Relaxed structures from a DFT study of C on O's site next to C on O's site in ZrO2 (P21/c)

They can include metastable forms and reference structures, such as a clean host or a free molecule. Learned potentials proposed many of the starting structures, and made any amorphous part.

A periodic cell (C2O94Zr48, charge +2), relaxed in r2SCAN:
144
Lattice="-4.2817 -10.4501 -5.2588 4.2817 -10.4501 5.2588 -11.1779 5.2251 5.2588" pbc="T T T"
Zr -3.389 -10.238 -3.729
O -4.96 -9.107 -2.728
O -4.491 -11.804 -2.521
O -4.488 -6.575 -2.492
O -2.621 -14.796 -1.819
O -7.789 -9.574 -1.82
O -2.638 -9.574 -1.793
O -2.632 -4.387 -1.794
Zr -6.062 -10.668 -1.544
Zr -6.065 -5.43 -1.524
Zr -3.809 -13.292 -1.117
Zr -3.827 -8.064 -1.084
Zr -8.966 -8.042 -1.099
O -2.062 -17.393 -0.799
O -7.23 -12.211 -0.839
O -2.095 -12.164 -0.799
O -12.386 -6.998 -0.843
O -2.094 -6.987 -0.795
O -7.24 -6.939 -0.802
O -0.267 -19.632 -0.105
O -5.396 -14.397 -0.117
O -0.24 -14.391 -0.119
O -10.53 -9.175 -0.116
O -5.391 -9.198 -0.103
O -0.221 -9.169 -0.129
O -10.572 -3.984 -0.125
O -0.249 -3.957 -0.111
O -5.421 -3.939 -0.11
O -4.905 -11.714 0.101
O -10.066 -6.493 0.108
O -4.909 -6.492 0.131
O -8.2 -3.449 0.735
O -3.062 -13.923 0.802
O -8.195 -8.699 0.821
O -13.4 -3.495 0.81
O -3.088 -3.477 0.841
O -3.077 -8.749 0.93
Zr -1.323 -18.058 1.13
Zr -6.523 -12.864 1.083
Zr -1.322 -12.857 1.074
Zr -11.645 -7.616 1.099
Zr -6.474 -7.619 1.112
Zr -1.341 -7.605 1.087
Zr -11.688 -2.397 1.122
Zr -1.328 -2.4 1.104
Zr -6.48 -2.417 1.161
Zr 0.898 -15.46 1.527
Zr -4.255 -15.439 1.52
Zr -4.274 -10.325 1.486
Zr -9.399 -10.219 1.517
Zr 0.988 -10.224 1.459
Zr -9.401 -5.008 1.516
Zr -4.252 -5.018 1.54
Zr 0.909 -5.005 1.523
Zr -4.241 0.236 1.534
O -2.533 -16.529 1.832
O -7.668 -11.288 1.784
O -12.831 -6.097 1.811
O -7.666 -6.082 1.801
O -2.513 -6.076 1.799
O -2.53 -0.865 1.793
O -2.467 -11.305 1.907
O -7.689 -0.92 1.858
O -5.859 -14.366 2.513
O -0.671 -14.333 2.515
O -10.976 -9.093 2.514
O -5.668 -9.123 2.548
O -0.635 -9.104 2.487
O -10.977 -3.879 2.499
O -5.836 -3.859 2.52
O -0.684 -3.898 2.52
O -5.834 1.342 2.498
O -5.341 -17.022 2.739
O -5.417 -11.863 2.687
O -10.492 -11.783 2.739
O -0.08 -11.838 2.701
O -10.487 -6.554 2.729
O -0.195 -6.578 2.736
O -10.505 -1.341 2.745
O -5.334 -1.342 2.727
O -5.37 -6.563 2.76
O -8.678 -14.827 3.449
O -3.469 -14.669 3.423
O -8.641 -9.561 3.441
O -8.646 -4.325 3.412
O 1.618 -9.605 3.457
O -3.535 -4.41 3.491
O -8.671 0.835 3.456
Zr -1.408 -10.602 3.635
Zr -6.954 -15.925 3.712
Zr -12.057 -10.652 3.723
Zr -6.958 -10.688 3.731
Zr -1.77 -5.452 3.726
Zr -12.073 -5.43 3.722
Zr -6.947 -5.438 3.736
Zr -12.062 -0.229 3.739
Zr -6.925 -0.213 3.743
Zr -4.831 -13.337 4.141
C -3.702 -10.184 4.149
Zr -9.838 -8.043 4.148
Zr -9.834 -2.809 4.14
Zr -9.842 2.374 4.145
Zr -9.863 -13.29 4.154
Zr 0.502 -13.337 4.163
Zr -4.739 -7.993 4.229
Zr 0.526 -7.998 4.171
Zr -4.692 -2.831 4.163
O -8.139 -12.201 4.422
O 2.194 -12.203 4.443
O -2.908 -7.121 4.352
O -8.108 -6.961 4.445
C -3.471 -11.354 4.513
O -8.098 -1.736 4.453
O -6.288 -9.197 5.149
O -1.045 -9.166 5.129
O -6.268 -3.97 5.148
O -0.725 -11.743 5.3
O -10.928 -6.483 5.35
O -5.88 -11.764 5.39
O -10.932 -11.709 5.381
O -5.781 -6.509 5.368
O -0.64 -6.469 5.362
O -10.935 -1.265 5.368
O -5.772 -1.263 5.364
O -10.939 3.955 5.373
O -9.101 -8.705 6.087
O 1.223 -8.678 6.101
O -9.064 -3.474 6.059
O -3.978 -3.453 6.098
O -9.091 1.739 6.073
O -4.018 -8.575 6.208
Zr -7.362 -7.648 6.376
Zr -2.206 -7.625 6.367
Zr -7.34 -2.377 6.363
Zr -5.109 -10.246 6.767
Zr -5.139 -5.007 6.796
O -3.363 -6.049 7.012
O -8.566 -11.335 7.09
O -8.506 -6.081 7.053
O -8.546 -0.878 7.08
O -6.705 -9.131 7.774
O -6.716 -3.876 7.783
O -6.22 -6.581 8.003
Zr -7.795 -5.447 9.005

A periodic cell (C2O94Zr48, charge +1, net moment 1 μB), relaxed in r2SCAN:
144
Lattice="-4.2817 -10.4501 -5.2588 4.2817 -10.4501 5.2588 -11.1779 5.2251 5.2588" pbc="T T T"
Zr -3.391 -10.237 -3.73
O -4.958 -9.107 -2.731
O -4.485 -11.801 -2.519
O -4.485 -6.575 -2.495
O -2.626 -14.803 -1.817
O -7.784 -9.574 -1.813
O -2.639 -9.58 -1.79
O -2.63 -4.379 -1.797
Zr -6.055 -10.669 -1.536
Zr -6.064 -5.429 -1.527
Zr -3.808 -13.291 -1.116
Zr -3.823 -8.062 -1.084
Zr -8.965 -8.043 -1.095
O -2.065 -17.398 -0.805
O -7.233 -12.207 -0.837
O -2.082 -12.186 -0.824
O -12.383 -6.995 -0.841
O -2.091 -6.986 -0.801
O -7.239 -6.943 -0.806
O -0.264 -19.632 -0.108
O -5.398 -14.398 -0.118
O -0.239 -14.396 -0.122
O -10.532 -9.175 -0.113
O -5.389 -9.197 -0.107
O -0.23 -9.172 -0.127
O -10.571 -3.975 -0.114
O -0.246 -3.958 -0.112
O -5.419 -3.931 -0.121
O -4.902 -11.716 0.103
O -10.064 -6.49 0.11
O -4.91 -6.485 0.125
O -8.192 -3.46 0.745
O -3.065 -13.92 0.805
O -8.198 -8.699 0.822
O -13.404 -3.491 0.813
O -3.083 -3.48 0.836
O -3.092 -8.722 0.92
Zr -1.322 -18.058 1.125
Zr -6.522 -12.863 1.087
Zr -1.321 -12.846 1.081
Zr -11.643 -7.614 1.099
Zr -6.467 -7.621 1.112
Zr -1.344 -7.608 1.099
Zr -11.688 -2.396 1.121
Zr -6.477 -2.392 1.138
Zr -1.33 -2.399 1.103
Zr 0.898 -15.456 1.526
Zr -4.254 -15.434 1.524
Zr -4.254 -10.326 1.5
Zr -9.397 -10.22 1.522
Zr 0.955 -10.225 1.481
Zr -9.396 -5.004 1.522
Zr -4.255 -5.013 1.538
Zr 0.904 -5.006 1.524
Zr -4.235 0.239 1.539
O -2.53 -16.53 1.826
O -7.677 -11.296 1.788
O -2.455 -11.281 1.829
O -12.827 -6.09 1.804
O -7.666 -6.089 1.804
O -2.514 -6.072 1.804
O -2.522 -0.864 1.799
O -7.688 -0.913 1.858
O -5.859 -14.365 2.511
O -0.673 -14.338 2.51
O -10.979 -9.095 2.514
O -5.698 -9.124 2.53
O -0.642 -9.082 2.488
O -10.977 -3.881 2.505
O -5.835 -3.856 2.511
O -0.683 -3.89 2.519
O -5.831 1.345 2.508
O -5.34 -17.021 2.743
O -5.424 -11.865 2.683
O -10.498 -11.786 2.739
O -0.105 -11.839 2.705
O -10.489 -6.558 2.73
O -0.194 -6.564 2.744
O -10.505 -1.345 2.748
O -5.339 -1.338 2.734
O -5.362 -6.578 2.755
O -3.471 -14.687 3.425
O -8.64 -9.561 3.442
O -8.642 -4.329 3.416
O -8.677 -14.828 3.45
O 1.622 -9.599 3.462
O -3.535 -4.399 3.486
O -8.67 0.84 3.453
Zr -6.946 -15.913 3.717
Zr -12.061 -10.654 3.724
Zr -6.935 -10.679 3.734
Zr -1.482 -10.607 3.691
Zr -6.931 -5.452 3.734
Zr -1.777 -5.453 3.734
Zr -12.073 -5.435 3.724
Zr -12.064 -0.229 3.738
Zr -6.929 -0.213 3.744
C -3.742 -10.234 4.124
Zr -9.837 -8.046 4.15
Zr -9.836 -2.819 4.145
Zr -9.839 2.373 4.144
Zr -9.857 -13.288 4.15
Zr -4.803 -13.317 4.158
Zr 0.494 -13.323 4.155
Zr -4.717 -8.067 4.219
Zr 0.513 -8.006 4.166
Zr -4.696 -2.829 4.16
O -8.141 -12.198 4.419
O 2.199 -12.204 4.441
O -2.911 -7.094 4.375
O -8.116 -6.951 4.448
C -3.418 -11.435 4.473
O -8.103 -1.738 4.454
O -6.269 -3.971 5.143
O -6.332 -9.173 5.162
O -1.045 -9.157 5.152
O -0.676 -11.738 5.336
O -10.933 -11.709 5.379
O -5.899 -11.747 5.395
O -10.929 -6.482 5.351
O -5.775 -6.515 5.367
O -0.634 -6.469 5.37
O -10.937 -1.266 5.373
O -5.777 -1.265 5.367
O -10.938 3.956 5.373
O -9.108 -8.698 6.09
O 1.23 -8.681 6.1
O -9.075 -3.478 6.066
O -3.978 -3.46 6.094
O -9.091 1.741 6.075
O -4.004 -8.6 6.192
Zr -7.36 -7.639 6.374
Zr -2.202 -7.619 6.369
Zr -7.348 -2.383 6.362
Zr -5.113 -10.249 6.75
Zr -5.138 -5.015 6.788
O -3.367 -6.056 7.024
O -8.567 -11.332 7.09
O -8.52 -6.077 7.06
O -8.547 -0.876 7.076
O -6.702 -9.129 7.775
O -6.712 -3.879 7.777
O -6.22 -6.581 8.003
Zr -7.798 -5.446 9

A periodic cell (C2O94Zr48), relaxed in r2SCAN:
144
Lattice="-4.2817 -10.4501 -5.2588 4.2817 -10.4501 5.2588 -11.1779 5.2251 5.2588" pbc="T T T"
Zr -3.459 -10.254 -3.769
O -4.984 -9.123 -2.772
O -4.469 -6.576 -2.521
O -4.484 -11.801 -2.44
O -2.66 -9.576 -1.864
O -2.584 -14.78 -1.815
O -7.795 -9.559 -1.791
O -2.588 -4.316 -1.784
Zr -6.064 -10.663 -1.485
Zr -6.046 -5.438 -1.533
Zr -3.788 -13.3 -1.051
Zr -3.82 -8.064 -1.118
Zr -8.979 -8.045 -1.093
O -2.081 -17.414 -0.832
O -7.225 -12.194 -0.795
O -2.091 -12.176 -0.788
O -7.245 -6.959 -0.816
O -2.097 -6.967 -0.811
O -12.467 -6.939 -0.822
C -1.598 -1.748 -0.681
O -0.209 -19.557 -0.164
O -5.388 -14.418 -0.072
O -0.232 -14.396 -0.112
O -10.569 -9.171 -0.118
O -5.395 -9.174 -0.113
O -0.257 -9.205 -0.127
O -0.227 -4.079 -0.053
O -10.547 -3.959 -0.107
O -5.406 -3.953 -0.139
C -0.432 -1.332 -0.094
O -10.103 -6.493 0.113
O -4.918 -6.503 0.101
O -4.911 -11.718 0.157
O -3.046 -13.946 0.842
O -8.233 -8.697 0.83
O -3.065 -8.732 0.798
O -13.375 -3.513 0.812
O -8.226 -3.471 0.838
O -3.183 -3.503 0.86
Zr -1.326 -18.058 1.082
Zr -1.307 -12.85 1.124
Zr -6.481 -12.841 1.126
Zr -11.68 -7.621 1.089
Zr -6.498 -7.624 1.096
Zr -1.346 -7.627 1.113
Zr -11.656 -2.4 1.116
Zr -6.478 -2.396 1.093
Zr -1.465 -2.523 1.384
Zr -4.259 -15.462 1.55
Zr 0.916 -15.441 1.529
Zr -9.411 -10.224 1.532
Zr -4.237 -10.237 1.542
Zr 0.875 -10.229 1.485
Zr -4.293 -5.054 1.531
Zr -9.416 -5.007 1.524
Zr 0.911 -5.036 1.535
Zr -4.249 0.229 1.546
O -2.518 -16.547 1.807
O -7.674 -11.316 1.82
O -2.504 -11.336 1.829
O -12.915 -6.126 1.795
O -7.676 -6.084 1.789
O -2.523 -6.106 1.824
O -7.67 -0.852 1.796
O -2.606 -0.923 1.92
O -5.83 -14.328 2.54
O -0.642 -14.333 2.525
O -10.982 -9.088 2.509
O -5.825 -9.114 2.515
O -0.699 -9.113 2.509
O -10.996 -3.882 2.514
O -5.831 -3.894 2.5
O -5.834 1.345 2.518
O -0.63 -3.976 2.621
O -10.49 -11.758 2.741
O -0.151 -11.795 2.75
O -10.546 -6.559 2.728
O -5.356 -6.587 2.727
O -5.365 -1.35 2.738
O -5.35 -17.022 2.755
O -5.346 -11.794 2.768
O -0.193 -6.593 2.755
O -10.5 -1.346 2.754
O -8.649 -14.796 3.427
O 1.614 -9.586 3.415
O -3.485 -4.35 3.45
O -8.677 0.885 3.448
O -3.504 -14.805 3.458
O -8.666 -9.59 3.457
O -3.494 -9.588 3.454
O -8.676 -4.379 3.456
Zr -6.941 -15.891 3.737
Zr -12.058 -10.658 3.736
Zr -6.92 -10.659 3.736
Zr -1.748 -10.681 3.734
Zr -12.114 -5.448 3.71
Zr -6.932 -5.446 3.718
Zr -6.929 -0.208 3.717
Zr -1.769 -5.469 3.763
Zr -12.06 -0.245 3.76
Zr -9.799 -13.249 4.145
Zr -9.843 -8.046 4.146
Zr -4.679 -2.832 4.138
Zr -9.9 2.376 4.141
Zr -4.687 -13.28 4.173
Zr 0.546 -13.277 4.207
Zr -4.689 -8.068 4.152
Zr 0.464 -8.066 4.155
Zr -9.848 -2.843 4.156
O -2.943 -12.192 4.449
O -8.087 -7.006 4.387
O -2.958 -6.988 4.44
O -8.11 -1.739 4.406
O -8.092 -12.184 4.457
O -6.265 -9.18 5.149
O -1.112 -9.184 5.148
O -6.248 -3.95 5.099
O -5.769 -6.487 5.319
O -10.922 -11.687 5.372
O -5.785 -11.717 5.388
O -0.586 -11.713 5.37
O -10.938 -6.501 5.359
O -0.628 -6.505 5.385
O -10.929 -1.335 5.39
O -5.777 -1.249 5.354
O -9.091 -8.69 6.083
O -3.949 -8.701 6.084
O 1.233 -8.728 6.068
O -9.096 -3.456 6.074
O -3.921 -3.47 6.057
O -9.131 1.757 6.059
Zr -7.35 -7.601 6.341
Zr -7.353 -2.355 6.312
Zr -2.205 -7.632 6.361
Zr -5.073 -5.013 6.724
Zr -5.129 -10.231 6.787
O -8.513 -6.013 6.9
O -3.35 -6.075 7.045
O -8.551 -11.328 7.083
O -8.52 -0.851 7.052
O -6.593 -3.787 7.674
O -6.718 -9.098 7.786
O -6.151 -6.55 7.898
Zr -7.716 -5.239 8.748
